Relaxed structures from a DFT study of these cases:
- tetrakis(dimethylamido)hafnium adsorbed on a full inhibitor layer of bis(dimethylamino)dimethylsilane (bound by SiMe2(NMe2)2 + H* → SiC4H12N* + C2H7N; 3.1 per nm²) on amorphous Ta2O5 with 4.7 OH per nm²
- the reaction O-[C4H12NSi]* + Hf(NMe2)4 → O-Hf(NMe2)3* + [C4H12NSi]NMe2 (Hf(NMe2)4 = tetrakis(dimethylamido)hafnium) at a full inhibitor layer of bis(dimethylamino)dimethylsilane (bound by SiMe2(NMe2)2 + H* → SiC4H12N* + C2H7N; 3.1 per nm²) on amorphous Ta2O5 with 4.7 OH per nm²
- the reaction O-H* + Hf(NMe2)4 → O-Hf(NMe2)3* + HNMe2 (Hf(NMe2)4 = tetrakis(dimethylamido)hafnium) at a full inhibitor layer of bis(dimethylamino)dimethylsilane (bound by SiMe2(NMe2)2 + H* → SiC4H12N* + C2H7N; 3.1 per nm²) on amorphous Ta2O5 with 4.7 OH per nm²
- tetrakis(dimethylamido)hafnium adsorbed on a full inhibitor layer of bis(dimethylamino)dimethylsilane (bound by SiMe2(NMe2)2 + H* → SiC4H12N* + C2H7N; 3.1 per nm²), less one molecule per cell, on amorphous Ta2O5 with 4.7 OH per nm²
- the reaction O-H* + Hf(NMe2)4 → O-Hf(NMe2)3* + HNMe2 (Hf(NMe2)4 = tetrakis(dimethylamido)hafnium) at a full inhibitor layer of bis(dimethylamino)dimethylsilane (bound by SiMe2(NMe2)2 + H* → SiC4H12N* + C2H7N; 3.1 per nm²), less one molecule per cell, on amorphous Ta2O5 with 4.7 OH per nm²
- the reaction Hf(NMe2)4 → HfC8H24N4(H2)* (in which the surface's O-H bond parts, with what it took from the surface in brackets; Hf(NMe2)4 = tetrakis(dimethylamido)hafnium) at a full inhibitor layer of bis(dimethylamino)dimethylsilane (bound by SiMe2(NMe2)2 + H* → SiC4H12N* + C2H7N; 3.1 per nm²), less one molecule per cell, on amorphous Ta2O5 with 4.7 OH per nm²
- the reaction O-[C4H12NSi]* + Hf(NMe2)4 → O-Hf(NMe2)3* + [C4H12NSi]NMe2 (Hf(NMe2)4 = tetrakis(dimethylamido)hafnium) at a full inhibitor layer of bis(dimethylamino)dimethylsilane (bound by SiMe2(NMe2)2 + H* → SiC4H12N* + C2H7N; 3.1 per nm²), less one molecule per cell, on amorphous Ta2O5 with 4.7 OH per nm²

They can include metastable forms and reference structures, such as a clean host or a free molecule. Learned potentials proposed many of the starting structures, and made any amorphous part.

A slab (C18H62HfN6O66Si3Ta24), relaxed in r2SCAN+rVV10 with the first 49 atoms held:
180
Lattice="11.1278 0 0 -0.443 11.4116 0 0 0 32.5" pbc="T T F"
H 3.724 9.519 6
H 2.882 7.387 6.176
O 2.842 9.295 6.318
O 2.924 6.495 6.567
H 0.595 9.244 6.573
H 1.854 0.684 7.546
O 0.745 9.534 7.479
H 6.773 5.905 7.679
O 9.882 7.999 7.74
O 7.698 6.181 7.752
O 4.599 10.291 7.785
O 2.536 0.328 8.125
O 4.84 5.154 8.054
Ta 2.679 9.712 8.248
Ta 3.183 6.081 8.387
O 7.596 0.341 8.471
O 9.711 10.951 8.577
H 5.228 4.593 8.747
O 1.61 5.16 8.701
O 10.525 2.332 8.774
O 10.202 5.142 8.752
Ta 9.133 6.652 8.841
O 3.209 7.957 8.753
Ta 5.841 0.005 9.033
O 1.934 2.64 8.963
Ta 10.502 9.309 9.037
O 4.866 1.625 9.154
Ta 9.224 1.087 9.33
Ta 0.371 3.85 9.551
O 7.918 2.576 9.663
O 1.227 9.525 9.707
Ta 3.028 1.444 9.814
O 8.508 8.423 9.819
O 3.427 10.754 9.916
O -0.254 7.551 10.129
O 3.652 5.793 10.381
O 8.093 5.995 10.474
O 5.946 4.169 10.618
O 5.814 10.594 10.649
Ta 7.89 4.029 10.814
O 9.86 3.814 10.904
O 9.649 0.663 11.041
O 5.704 8.032 10.97
O 10.435 9.963 11.014
O 1.763 1.004 11.234
O 3.557 2.826 11.165
O 1.224 3.877 11.188
Ta 7.494 7.897 11.373
O 2.809 8.551 11.393
Ta 0.814 8.473 11.529
Ta 4.334 4.606 11.55
Ta 4.376 9.519 11.611
Ta 0.235 0.022 12.204
O 1.284 6.748 12.369
O 7.743 9.416 12.42
O 3.799 11.241 12.5
O -0.063 2.05 12.562
O 8.002 3.506 12.593
Ta 1.922 2.745 12.725
O 1.008 10.01 12.697
O 10.294 8.076 12.754
O 2.923 4.632 12.947
O 5.397 5.445 12.923
Ta 10.012 3.599 13.02
O 9.951 5.439 12.95
O 7.691 6.836 13.012
O 4.756 8.973 13.342
O 1.623 0.895 13.743
O 9.718 11.127 13.677
O 3.517 2.365 13.753
O 0.791 3.945 13.842
Ta 1.747 5.91 13.937
Ta 3.487 0.408 14.064
Ta 9.642 6.991 14.087
Ta 8.203 10.179 14.125
O 6.726 11.326 14.117
Ta 6.483 5.946 14.375
O 2.948 7.177 14.484
O 9.425 3.224 14.808
O 0.161 6.559 14.925
O 8.664 8.479 14.904
O 2.862 10.129 14.954
O 8.33 5.683 15.168
Ta 4.083 8.675 15.229
O 5.573 7.206 15.284
O 4.828 0.854 15.43
H 3.297 4.08 15.444
O 6.25 4.359 15.427
O 2.691 4.779 15.74
H -0.071 9.6 15.847
O 5.442 9.786 15.924
H 0.062 11.354 15.872
Ta 6.505 0.221 15.973
Ta 8.004 3.738 15.965
O 7.365 1.999 16.115
O 8.073 10.753 16.105
C -0.187 10.481 16.483
H 3.082 5.202 16.552
O 3.322 8.242 16.941
H 7.48 8.421 17.093
H 0.406 3.521 17.178
H 0.767 6.11 17.186
H 9.821 1.636 17.334
H 0.572 10.41 17.27
Si 9.257 10.653 17.26
H 0.274 7.767 17.493
H 5.375 6.799 17.595
H 3.228 1.002 17.704
H 1.02 1.954 17.732
O 8.554 4.078 17.712
O 6.36 0.154 17.89
C 0.862 6.936 17.891
H 8.599 7.319 17.921
H 3.064 10.686 17.941
C 0.962 3.024 17.978
H 1.982 3.421 17.957
C 8.017 8.249 18.024
C 9.656 0.887 18.113
Si 2.623 7.452 18.174
H 5.094 2.949 18.328
N 3.574 5.98 18.333
N 8.865 9.383 18.332
C 3.547 0.251 18.43
H 5.541 5.217 18.374
C 5.025 6.181 18.419
H 8.686 1.052 18.586
H 10.459 0.977 18.843
H 0.4 6.631 18.834
H 7.274 8.091 18.814
Si 5.279 0.61 19.025
C 5.49 2.449 19.218
H 2.825 0.249 19.251
H 6.558 2.671 19.286
N 0.329 3.24 19.269
H 3.556 4.17 19.402
H 5.309 6.667 19.366
Hf 9.531 3.798 19.478
H 2.036 5.067 19.454
C 3.122 5.167 19.462
H 10.153 8.299 19.599
C 9.627 9.26 19.554
H 10.382 10.05 19.625
C 2.697 8.492 19.721
H 1.891 9.23 19.715
H 6.795 10.06 19.681
H 3.638 9.037 19.809
H 5.001 2.867 20.099
H 7.514 5.808 20.134
H 1.1 1.498 20.201
C 1.033 2.588 20.355
H 3.427 5.599 20.429
H 8.99 9.341 20.448
H 2.061 2.957 20.457
N 9.573 5.544 20.5
N 5.224 11.179 20.477
H 2.564 7.875 20.615
H 5.628 9.094 20.616
C 6.143 10.067 20.555
H 8.34 7.256 20.685
H 10.012 0.973 20.807
C 8.3 6.169 20.809
N 8.665 2.604 20.899
H 0.444 5.512 21.136
H 8.341 0.539 21.179
C 9.119 1.297 21.337
H 0.522 2.759 21.308
H 10.795 7.095 21.27
H 7.101 3.941 21.393
C 10.63 6.012 21.371
H 4.175 0.787 21.544
H 6.77 10.148 21.454
C 4.389 11.33 21.646
C 7.566 3.022 21.75
H 6.784 2.25 21.772
H 7.983 5.963 21.842
H 3.751 10.45 21.822
H 9.358 1.306 22.411
H 10.397 5.821 22.43
H 5.441 0.072 22.548
H 7.898 3.188 22.786

A slab (C12H45N3O66Si3Ta24), relaxed in r2SCAN+rVV10 with the first 49 atoms held:
153
Lattice="11.1278 0 0 -0.443 11.4116 0 0 0 30" pbc="T T F"
H 3.724 9.519 6
H 2.882 7.387 6.176
O 2.842 9.295 6.318
O 2.924 6.495 6.567
H 0.595 9.244 6.573
H 1.854 0.684 7.546
O 0.745 9.534 7.479
H 6.773 5.905 7.679
O 9.882 7.999 7.74
O 7.698 6.181 7.752
O 4.599 10.291 7.785
O 2.536 0.328 8.125
O 4.84 5.154 8.054
Ta 2.679 9.712 8.248
Ta 3.183 6.081 8.387
O 7.596 0.341 8.471
O 9.711 10.951 8.577
H 5.228 4.593 8.747
O 1.61 5.16 8.701
O 10.525 2.332 8.774
O 10.202 5.142 8.752
Ta 9.133 6.652 8.841
O 3.209 7.957 8.753
Ta 5.841 0.005 9.033
O 1.934 2.64 8.963
Ta 10.502 9.309 9.037
O 4.866 1.625 9.154
Ta 9.224 1.087 9.33
Ta 0.371 3.85 9.551
O 7.918 2.576 9.663
O 1.227 9.525 9.707
Ta 3.028 1.444 9.814
O 8.508 8.423 9.819
O 3.427 10.754 9.916
O -0.254 7.551 10.129
O 3.652 5.793 10.381
O 8.093 5.995 10.474
O 5.946 4.169 10.618
O 5.814 10.594 10.649
Ta 7.89 4.029 10.814
O 9.86 3.814 10.904
O 9.649 0.663 11.041
O 5.704 8.032 10.97
O 10.435 9.963 11.014
O 1.763 1.004 11.234
O 3.557 2.826 11.165
O 1.224 3.877 11.188
Ta 7.494 7.897 11.373
O 2.809 8.551 11.393
Ta 4.34 4.614 11.55
Ta 0.81 8.481 11.522
Ta 4.385 9.499 11.627
Ta 0.207 0.015 12.229
O 1.256 6.728 12.294
O -0.036 2.037 12.535
O 7.726 9.395 12.464
O 3.763 11.153 12.541
O 8.014 3.551 12.597
Ta 1.966 2.696 12.717
O 1.006 10.015 12.708
O 10.292 8.085 12.754
O 5.395 5.525 12.861
Ta 10.065 3.601 12.974
O 2.947 4.57 12.972
O 10.033 5.443 12.96
O 7.734 6.816 12.981
O 4.799 8.933 13.367
O 3.556 2.216 13.663
O 9.656 11.125 13.677
O 1.573 0.863 13.789
O 0.818 3.913 13.855
Ta 1.716 5.878 13.855
Ta 3.413 0.296 14.099
Ta 9.661 6.993 14.092
Ta 8.163 10.154 14.187
O 6.622 11.208 14.217
Ta 6.523 5.923 14.319
O 3.027 7.082 14.299
O 9.438 3.103 14.711
O 0.188 6.617 14.921
O 8.648 8.454 14.928
O 2.846 9.972 14.982
O 8.356 5.621 15.103
O 6.256 4.272 15.241
Ta 4.092 8.535 15.204
O 5.66 7.18 15.278
O 4.722 0.741 15.486
Ta 7.975 3.614 15.793
H -0.054 11.103 15.83
O 2.363 5.17 15.908
Ta 6.39 0.118 16.078
O 7.326 1.922 16.063
H -0.131 9.359 16.116
O 5.308 9.712 16.108
O 8.011 10.722 16.195
H 2.714 5.992 16.324
H 1.653 4.848 16.474
C -0.271 10.338 16.58
O 3.347 7.697 16.815
H 7.177 8.536 17.262
H 4.969 5.744 17.412
H 0.491 10.434 17.36
Si 9.187 10.601 17.368
O 8.546 4.098 17.529
H 10.154 1.584 17.588
H 8.329 7.341 17.884
O 6.254 0.338 17.973
H 0.816 6.689 18.021
H 3.877 2.191 18.053
C 7.797 8.277 18.117
C 9.705 0.835 18.247
H 8.589 3.482 18.268
Si 3.123 7.593 18.44
N 8.715 9.354 18.444
H 8.694 1.149 18.507
C 5.14 5.739 18.49
H 2.079 9.785 18.548
H 1.909 5.409 18.601
H 6.226 5.723 18.648
C 1.641 6.465 18.706
H 3.194 0.735 18.782
H 4.733 4.801 18.903
C 3.865 1.577 18.96
H 6.637 3.273 18.988
H 7.126 8.083 18.964
N 4.56 6.917 19.106
H 10.303 0.792 19.161
C 2.787 9.252 19.187
Si 5.606 1.027 19.316
H 3.703 9.843 19.261
H 10.16 8.137 19.409
C 9.56 9.045 19.577
H 1.259 6.583 19.724
H 3.449 2.188 19.765
C 6.618 2.528 19.786
H 10.253 9.864 19.788
H 7.071 10.515 19.945
H 7.643 2.264 20.058
H 2.344 9.18 20.183
C 4.818 6.98 20.528
H 8.958 8.879 20.481
N 5.201 11.251 20.559
H 6.168 3.011 20.659
H 5.898 6.981 20.721
C 6.453 10.576 20.845
H 4.405 7.896 20.952
H 4.391 6.123 21.078
H 6.262 9.55 21.181
H 3.796 0.335 21.414
H 7.031 11.079 21.637
C 4.301 11.282 21.689
H 4.082 10.262 22.03
H 5.159 0.418 22.55

A slab (C20H69HfN7O66Si3Ta24), relaxed in r2SCAN+rVV10 with the first 49 atoms held:
190
Lattice="11.1278 0 0 -0.443 11.4116 0 0 0 32.5" pbc="T T F"
H 3.724 9.519 6
H 2.882 7.387 6.176
O 2.842 9.295 6.318
O 2.924 6.495 6.567
H 0.595 9.244 6.573
H 1.854 0.684 7.546
O 0.745 9.534 7.479
H 6.773 5.905 7.679
O 9.882 7.999 7.74
O 7.698 6.181 7.752
O 4.599 10.291 7.785
O 2.536 0.328 8.125
O 4.84 5.154 8.054
Ta 2.679 9.712 8.248
Ta 3.183 6.081 8.387
O 7.596 0.341 8.471
O 9.711 10.951 8.577
H 5.228 4.593 8.747
O 1.61 5.16 8.701
O 10.525 2.332 8.774
O 10.202 5.142 8.752
Ta 9.133 6.652 8.841
O 3.209 7.957 8.753
Ta 5.841 0.005 9.033
O 1.934 2.64 8.963
Ta 10.502 9.309 9.037
O 4.866 1.625 9.154
Ta 9.224 1.087 9.33
Ta 0.371 3.85 9.551
O 7.918 2.576 9.663
O 1.227 9.525 9.707
Ta 3.028 1.444 9.814
O 8.508 8.423 9.819
O 3.427 10.754 9.916
O -0.254 7.551 10.129
O 3.652 5.793 10.381
O 8.093 5.995 10.474
O 5.946 4.169 10.618
O 5.814 10.594 10.649
Ta 7.89 4.029 10.814
O 9.86 3.814 10.904
O 9.649 0.663 11.041
O 5.704 8.032 10.97
O 10.435 9.963 11.014
O 1.763 1.004 11.234
O 3.557 2.826 11.165
O 1.224 3.877 11.188
Ta 7.494 7.897 11.373
O 2.809 8.551 11.393
Ta 4.326 4.607 11.558
Ta 0.813 8.435 11.554
Ta 4.371 9.513 11.608
Ta 0.238 0.009 12.195
O 1.279 6.796 12.446
O 7.747 9.413 12.435
O -0.061 2.043 12.542
O 3.763 11.211 12.484
O 8.009 3.518 12.592
Ta 1.928 2.748 12.718
O 1.027 10.02 12.694
O 10.257 8.111 12.763
O 2.903 4.631 12.934
O 5.389 5.439 12.939
O 9.949 5.458 12.942
Ta 10.04 3.614 12.97
O 7.677 6.84 13.02
O 4.772 8.99 13.352
O 3.537 2.304 13.662
O 9.75 11.092 13.703
O 1.582 0.904 13.783
O 0.77 3.941 13.836
Ta 3.428 0.376 14.035
Ta 1.767 5.863 14.058
Ta 9.643 6.997 14.087
Ta 8.232 10.153 14.132
O 6.777 11.352 14.074
Ta 6.48 5.943 14.381
O 2.974 7.224 14.476
O 9.437 3.197 14.756
O 0.128 6.578 14.956
O 8.66 8.476 14.956
O 2.852 10.115 14.998
O 8.348 5.673 15.174
Ta 4.077 8.661 15.218
O 5.584 7.205 15.305
O 4.791 0.864 15.374
O 6.277 4.369 15.453
O 2.407 5.009 15.74
Ta 6.472 0.235 15.854
Ta 8.047 3.721 15.913
O 5.467 9.816 15.887
O 7.369 2.004 16.038
H -0.017 11.158 16.039
H 0.023 2.539 16.105
H 3.196 5.396 16.131
O 8.067 10.794 16.124
H 1.745 2.913 16.24
H -0.223 9.439 16.32
C 0.859 2.607 16.799
C -0.309 10.421 16.793
O 3.466 8.256 17.029
H 1.124 6.413 17.098
H 1.033 1.643 17.274
H 0.421 4.494 17.344
H 3.108 0.934 17.353
Si 9.088 10.726 17.399
H 4.705 2.985 17.469
H 6.775 9.029 17.531
H 5.375 6.903 17.611
H 0.431 10.458 17.598
H 10.124 1.648 17.733
O 8.725 3.899 17.661
H 3.105 10.684 17.728
O 6.347 0.271 17.82
H 7.878 7.689 17.803
H 0.392 7.831 17.836
N 0.577 3.62 17.853
H 2.585 4.269 18.01
C 1.095 7.01 18.009
C 3.48 0.28 18.142
H 8.395 1.328 18.089
C 9.419 0.99 18.245
H 5.342 5.234 18.174
C 7.493 8.617 18.24
C 5.14 2.758 18.448
H 6.155 3.161 18.427
Si 2.782 7.694 18.389
C 5.197 6.275 18.48
C 1.814 3.828 18.639
N 8.518 9.598 18.554
Si 5.141 0.913 18.691
H 0.7 6.399 18.821
H 8.383 5.815 18.922
H 2.753 0.268 18.952
H 2.153 2.863 19.011
N 3.873 6.505 19.021
H 9.612 7.053 19.104
H 4.574 3.31 19.2
H 5.965 6.513 19.231
H 6.948 8.367 19.156
H 9.65 0.882 19.304
Hf 9.869 3.466 19.305
H 0.708 0.863 19.352
H 1.619 4.484 19.484
H 1.632 9.603 19.523
C 9.077 6.262 19.632
C 2.497 8.971 19.737
C 9.164 9.518 19.845
H 7.347 2.261 19.873
H 10.072 8.899 19.871
H 3.359 9.618 19.898
H 6.591 10.574 19.888
H 6.833 4.584 20.024
N 10.013 5.276 20.16
H 9.46 10.513 20.192
N 5.549 0.556 20.356
C 0.75 1.197 20.39
H 3.853 4.89 20.386
C 3.713 5.981 20.352
H 8.49 6.721 20.44
N 7.919 2.831 20.501
H 1.804 1.395 20.631
N -0.068 2.366 20.615
H 8.469 9.115 20.59
H 2.713 6.187 20.74
H 2.293 8.45 20.679
C 5.852 10.758 20.668
H 0.131 6.842 20.809
H 5.214 9.866 20.757
C 7.075 3.979 20.893
H 0.444 0.352 21.028
H 4.063 1.821 21.131
H 4.441 6.42 21.058
C 10.853 5.887 21.17
H 6.143 3.63 21.348
C 4.576 0.886 21.378
H 8.73 1.105 21.415
H 0.563 5.245 21.436
H 3.809 0.106 21.509
H 7.624 4.59 21.61
H 6.373 10.872 21.628
C 8.137 1.977 21.686
C 0.094 2.757 22.004
H 7.176 1.652 22.088
H 10.283 6.109 22.084
H 1.132 3.058 22.221
H 10.572 3.591 22.274
H 5.063 1.025 22.353
H 8.669 2.545 22.445
H 10.987 1.921 22.682

A slab (C12H45N3O66Si3Ta24), relaxed in r2SCAN+rVV10 with the first 49 atoms held:
153
Lattice="11.1278 0 0 -0.443 11.4116 0 0 0 30" pbc="T T F"
H 3.724 9.519 6
H 2.882 7.387 6.176
O 2.842 9.295 6.318
O 2.924 6.495 6.567
H 0.595 9.244 6.573
H 1.854 0.684 7.546
O 0.745 9.534 7.479
H 6.773 5.905 7.679
O 9.882 7.999 7.74
O 7.698 6.181 7.752
O 4.599 10.291 7.785
O 2.536 0.328 8.125
O 4.84 5.154 8.054
Ta 2.679 9.712 8.248
Ta 3.183 6.081 8.387
O 7.596 0.341 8.471
O 9.711 10.951 8.577
H 5.228 4.593 8.747
O 1.61 5.16 8.701
O 10.525 2.332 8.774
O 10.202 5.142 8.752
Ta 9.133 6.652 8.841
O 3.209 7.957 8.753
Ta 5.841 0.005 9.033
O 1.934 2.64 8.963
Ta 10.502 9.309 9.037
O 4.866 1.625 9.154
Ta 9.224 1.087 9.33
Ta 0.371 3.85 9.551
O 7.918 2.576 9.663
O 1.227 9.525 9.707
Ta 3.028 1.444 9.814
O 8.508 8.423 9.819
O 3.427 10.754 9.916
O -0.254 7.551 10.129
O 3.652 5.793 10.381
O 8.093 5.995 10.474
O 5.946 4.169 10.618
O 5.814 10.594 10.649
Ta 7.89 4.029 10.814
O 9.86 3.814 10.904
O 9.649 0.663 11.041
O 5.704 8.032 10.97
O 10.435 9.963 11.014
O 1.763 1.004 11.234
O 3.557 2.826 11.165
O 1.224 3.877 11.188
Ta 7.494 7.897 11.373
O 2.809 8.551 11.393
Ta 4.334 4.613 11.549
Ta 0.815 8.461 11.534
Ta 4.38 9.508 11.621
Ta 0.228 0.009 12.214
O 1.281 6.742 12.366
O -0.051 2.028 12.541
O 7.742 9.397 12.461
O 3.782 11.196 12.53
O 7.999 3.532 12.591
Ta 1.941 2.716 12.716
O 1.02 10.008 12.698
O 10.304 8.085 12.776
O 5.386 5.528 12.867
Ta 10.049 3.599 12.977
O 2.938 4.603 12.968
O 9.971 5.445 12.965
O 7.722 6.833 12.998
O 4.783 8.949 13.354
O 3.532 2.296 13.726
O 9.712 11.105 13.687
O 1.606 0.874 13.764
O 0.781 3.926 13.8
Ta 1.745 5.888 13.948
Ta 3.456 0.357 14.09
Ta 9.66 6.991 14.103
Ta 8.203 10.164 14.174
O 6.721 11.304 14.173
Ta 6.502 5.944 14.322
O 2.96 7.169 14.454
O 9.421 3.146 14.734
O 8.662 8.463 14.945
O 0.173 6.567 14.952
O 2.872 10.066 15.014
O 8.332 5.655 15.144
Ta 4.106 8.617 15.228
O 6.246 4.286 15.252
O 5.617 7.182 15.278
O 4.797 0.81 15.459
H 3.123 4.163 15.606
O 2.428 4.821 15.731
Ta 7.981 3.681 15.83
H 0.069 11.344 15.942
Ta 6.469 0.18 16.022
H -0.098 9.591 16.017
O 5.449 9.758 15.969
O 7.355 1.979 16.131
O 8.091 10.792 16.172
C -0.191 10.51 16.6
H 2.454 5.282 16.731
O 3.519 8.013 16.974
H 7.246 8.681 17.329
H 5.147 5.224 17.422
H 0.957 7.349 17.445
H 0.568 10.467 17.389
Si 9.252 10.742 17.359
H 10.091 1.756 17.585
O 8.511 4.157 17.589
H 0.23 5.751 17.641
H 3.284 1.015 17.81
O 6.309 0.213 17.939
N 2.303 5.837 18.042
H 6.053 6.622 17.97
H 8.347 7.469 18.01
C 0.962 6.447 18.057
C 9.697 0.978 18.247
C 5.196 5.989 18.202
Si 3.645 7.005 18.237
C 7.861 8.441 18.195
H 2.959 10.721 18.237
H 8.602 3.486 18.274
N 8.829 9.486 18.448
H 8.678 1.234 18.549
C 3.527 0.325 18.623
H 1.573 3.942 18.583
H 5.492 3.013 18.674
H 3.308 4.169 18.854
C 2.335 4.655 18.912
H 10.329 0.949 19.139
H 0.663 6.701 19.08
H 7.197 8.321 19.063
Si 5.29 0.589 19.162
H 5.39 5.495 19.156
H 2.797 0.485 19.42
H 10.205 8.263 19.488
C 5.599 2.39 19.566
C 9.67 9.217 19.592
H 10.419 10.003 19.723
C 3.433 7.957 19.815
H 2.475 8.484 19.832
H 6.616 2.531 19.944
H 4.218 8.716 19.9
H 7.21 10.665 19.924
H 2.132 4.914 19.959
H 4.913 2.766 20.33
H 9.08 9.163 20.517
N 5.211 10.957 20.488
H 3.483 7.31 20.694
C 6.593 10.674 20.824
H 6.67 9.685 21.293
H 3.311 11.117 21.369
H 7.014 11.404 21.536
C 4.348 10.929 21.65
H 4.384 9.942 22.129
H 5.079 0.261 22.411

A slab (C20H69HfN7O66Si3Ta24), relaxed in r2SCAN+rVV10 with the first 49 atoms held:
190
Lattice="11.1278 0 0 -0.443 11.4116 0 0 0 32.5" pbc="T T F"
H 3.724 9.519 6
H 2.882 7.387 6.176
O 2.842 9.295 6.318
O 2.924 6.495 6.567
H 0.595 9.244 6.573
H 1.854 0.684 7.546
O 0.745 9.534 7.479
H 6.773 5.905 7.679
O 9.882 7.999 7.74
O 7.698 6.181 7.752
O 4.599 10.291 7.785
O 2.536 0.328 8.125
O 4.84 5.154 8.054
Ta 2.679 9.712 8.248
Ta 3.183 6.081 8.387
O 7.596 0.341 8.471
O 9.711 10.951 8.577
H 5.228 4.593 8.747
O 1.61 5.16 8.701
O 10.525 2.332 8.774
O 10.202 5.142 8.752
Ta 9.133 6.652 8.841
O 3.209 7.957 8.753
Ta 5.841 0.005 9.033
O 1.934 2.64 8.963
Ta 10.502 9.309 9.037
O 4.866 1.625 9.154
Ta 9.224 1.087 9.33
Ta 0.371 3.85 9.551
O 7.918 2.576 9.663
O 1.227 9.525 9.707
Ta 3.028 1.444 9.814
O 8.508 8.423 9.819
O 3.427 10.754 9.916
O -0.254 7.551 10.129
O 3.652 5.793 10.381
O 8.093 5.995 10.474
O 5.946 4.169 10.618
O 5.814 10.594 10.649
Ta 7.89 4.029 10.814
O 9.86 3.814 10.904
O 9.649 0.663 11.041
O 5.704 8.032 10.97
O 10.435 9.963 11.014
O 1.763 1.004 11.234
O 3.557 2.826 11.165
O 1.224 3.877 11.188
Ta 7.494 7.897 11.373
O 2.809 8.551 11.393
Ta 4.346 4.62 11.55
Ta 0.803 8.471 11.52
Ta 4.38 9.511 11.64
Ta 0.218 0.002 12.228
O 1.264 6.736 12.297
O 7.69 9.431 12.43
O -0.021 2.021 12.563
O 8.001 3.499 12.584
O 3.841 11.233 12.551
Ta 1.954 2.72 12.706
O 10.24 8.069 12.712
O 0.967 9.981 12.736
O 2.923 4.62 12.918
O 9.948 5.425 12.924
O 5.37 5.51 12.907
Ta 10.044 3.576 12.993
O 7.665 6.831 12.988
O 4.753 8.969 13.406
O 9.617 11.156 13.639
O 1.696 0.873 13.758
O 3.555 2.373 13.788
O 0.801 3.935 13.8
Ta 1.747 5.913 13.879
Ta 9.612 6.962 14.04
Ta 3.573 0.438 14.126
Ta 8.132 10.15 14.148
O 6.594 11.164 14.342
Ta 6.446 5.957 14.391
O 2.915 7.222 14.425
O 9.474 3.136 14.738
O 0.156 6.566 14.856
O 8.592 8.446 14.884
O 2.891 10.126 14.993
O 8.31 5.659 15.084
H -0.221 9.457 15.164
O 5.568 7.237 15.344
Ta 4.064 8.643 15.267
O 6.196 4.376 15.39
H 2.879 3.913 15.465
H 0.321 11.075 15.529
O 4.844 0.803 15.602
O 2.641 4.841 15.585
Ta 7.995 3.681 15.842
C -0.097 10.172 15.974
O 7.336 1.918 16.116
O 8.117 10.716 16.204
Ta 6.518 0.173 16.261
O 5.283 9.768 16.273
H 2.236 5.1 16.526
H 0.671 9.744 16.621
O 3.161 8.006 16.94
H 10.69 1.46 17.049
Si 9.541 10.539 17.023
H 0.3 7.098 17.069
H 10.861 5.43 17.178
H 7.583 8.425 17.364
H 3.235 10.773 17.408
O 8.56 4.06 17.466
H 4.747 5.262 17.483
H 8.889 7.257 17.548
H 4.445 1.433 17.616
C 0.346 6.192 17.666
C 10.315 0.787 17.828
N 1.731 5.722 17.79
H 2.117 0.017 17.887
H 2.94 2.244 18.033
C 8.422 8.143 18
Si 3.015 6.922 18.12
O 6.472 0.407 18.242
H 9.391 1.227 18.202
H 5.448 6.694 18.199
N 9.324 9.266 18.165
H 2.064 9.739 18.187
C 2.473 10.744 18.186
C 3.982 2.091 18.332
H 4.492 3.056 18.281
C 4.614 5.992 18.287
H 1.115 3.799 18.365
H 4.947 9.543 18.484
H 11.045 0.768 18.642
H 0.166 8.555 18.567
H 7.868 2.755 18.69
C 1.746 4.616 18.735
H -0.085 6.375 18.658
H 2.758 4.253 18.854
H 8.027 7.837 18.983
C 10.442 9.043 19.05
H 5.985 3.917 19.321
H 4.696 5.493 19.254
H 7.452 4.879 19.413
H 9.649 3.603 19.516
C 5.195 9.4 19.533
H -0.32 9.993 19.451
H 8.354 10.892 19.497
H 6.28 9.464 19.636
N 4.056 1.547 19.71
N 7.716 2.798 19.709
H 1.36 4.911 19.724
C 2.485 7.586 19.805
Si 3.071 11.253 19.836
C 6.921 4.037 19.86
H 1.405 7.503 19.94
H 4.886 8.404 19.853
H 10.145 8.419 19.902
H 2.759 8.618 19.993
Hf 6.417 0.943 20.235
H 2.323 2.66 20.198
C 9.086 3.015 20.243
H 9.579 2.059 20.415
N 4.55 10.421 20.407
C 3.332 2.489 20.583
H 3.862 3.445 20.62
H 2.956 6.976 20.582
C 8.452 10.727 20.567
H 8.474 9.638 20.718
H 1.311 0.306 20.806
H 6.711 4.219 20.912
H 9.435 11.114 20.889
H 1.367 10.063 21.134
C 1.716 11.098 21.11
H 9.032 3.563 21.182
N 7.38 11.342 21.302
H 3.243 2.12 21.592
C 4.535 9.881 21.784
H 3.832 9.047 21.871
H 5.535 9.519 22.02
H 1.983 11.377 22.128
N 5.859 1.754 22.153
H 7.858 2.444 22.251
H 4.276 10.643 22.511
C 7.525 11.03 22.705
H 3.987 1.01 22.815
C 6.929 2.49 22.812
H 7.641 9.945 22.853
H 6.668 3.551 22.967
H 8.872 0.086 23.124
C 4.816 1.633 23.144
H 6.663 11.364 23.277
H 4.396 2.607 23.45
H 7.146 2.081 23.811
H 5.205 1.168 24.068
